KYLuF7 (Amm2)

This crystal was derived from CsSc2F7 (Cmmm; itself a constructed crystal) by replacing 50% of the Sc by Lu in an ordered pattern, then replacing Sc by Y, then replacing Cs by K.

The geometry is from r2SCAN (our DFT code, 500 eV cutoff) under symmetry constraints. Single-point runs followed with the hybrid HSE06 (our DFT code). Values from PBEsol (our DFT code) and the machine-learned potential PET-MAD-S 1.6+D3(BJ) follow a separate relaxation.

Computing times, on virtual CPUs of a shared AMD EPYC server
Method | k-points | One run
r2SCAN (our DFT code) | 4×4×6 | 59 s on 1 CPU
PBEsol (our DFT code) | 4×4×6 | 35 s on 1 CPU
HSE06 (our DFT code) | 3×3×3 | 57 s on 1 CPU
HSE12 (VASP) | 3×3×3 | not given
HSE06+BSE (VASP) | 3×3×4 | not given
PET-MAD-S 1.6+D3(BJ) | n/a | under 1 s on 1 CPU
One run is the wall time to compute the 10-atom cell from scratch, at fixed geometry with those k-points, plus any analysis of its bands, orbitals and charges, which differs between methods. The time of a method with +BSE in its name includes its semilocal bands and screening, but not the run whose gap it borrows.

Property | r2SCAN | HSE06 | PBEsol | PET-MAD-S 1.6+D3(BJ)
Band gap (eV) | 6.71 | 8.65 | 6.16 | n/a
Formation energy (eV/atom) | −4.153 | n/a | −3.854 | −4.192
Volume per atom (Å³) | 16.49 | n/a | 16.41 | 16.27
Harmonic-mean electron mass (m_e) | 0.595 | n/a | 0.579 | n/a
Long-wavelength refractive index | 1.45 | n/a | 1.48 | n/a
Highest TO phonon at Γ (cm⁻¹) | 527 | n/a | 515 | 526

In r2SCAN the gap is nearly direct; the valence edge is mainly Lu f and F p.

At 0 K, r2SCAN finds no imaginary vibration at the zone centre, though PBEsol finds it unstable against strain.

data_KYLuF7
_symmetry_space_group_name_H-M 'Amm2'
_symmetry_Int_Tables_number 38
_cell_length_a 4.287
_cell_length_b 6.936
_cell_length_c 11.091
_cell_angle_alpha 90
_cell_angle_beta 90
_cell_angle_gamma 90
loop_
_atom_site_label
_atom_site_fract_x
_atom_site_fract_y
_atom_site_fract_z
F1 0.5 0 0.5025
F2 0 0 0.71
F3 0 0 0.2832
F4 0.5 0.3133 0.3574
F5 0.5 0.1927 0.1428
Lu1 0.5 0 0.6956
Y1 0.5 0 0.3063
K1 0 0 0.002

Y has 7 F at 2.16 to 2.25 Å; Lu has 7 F at 2.14 to 2.21 Å.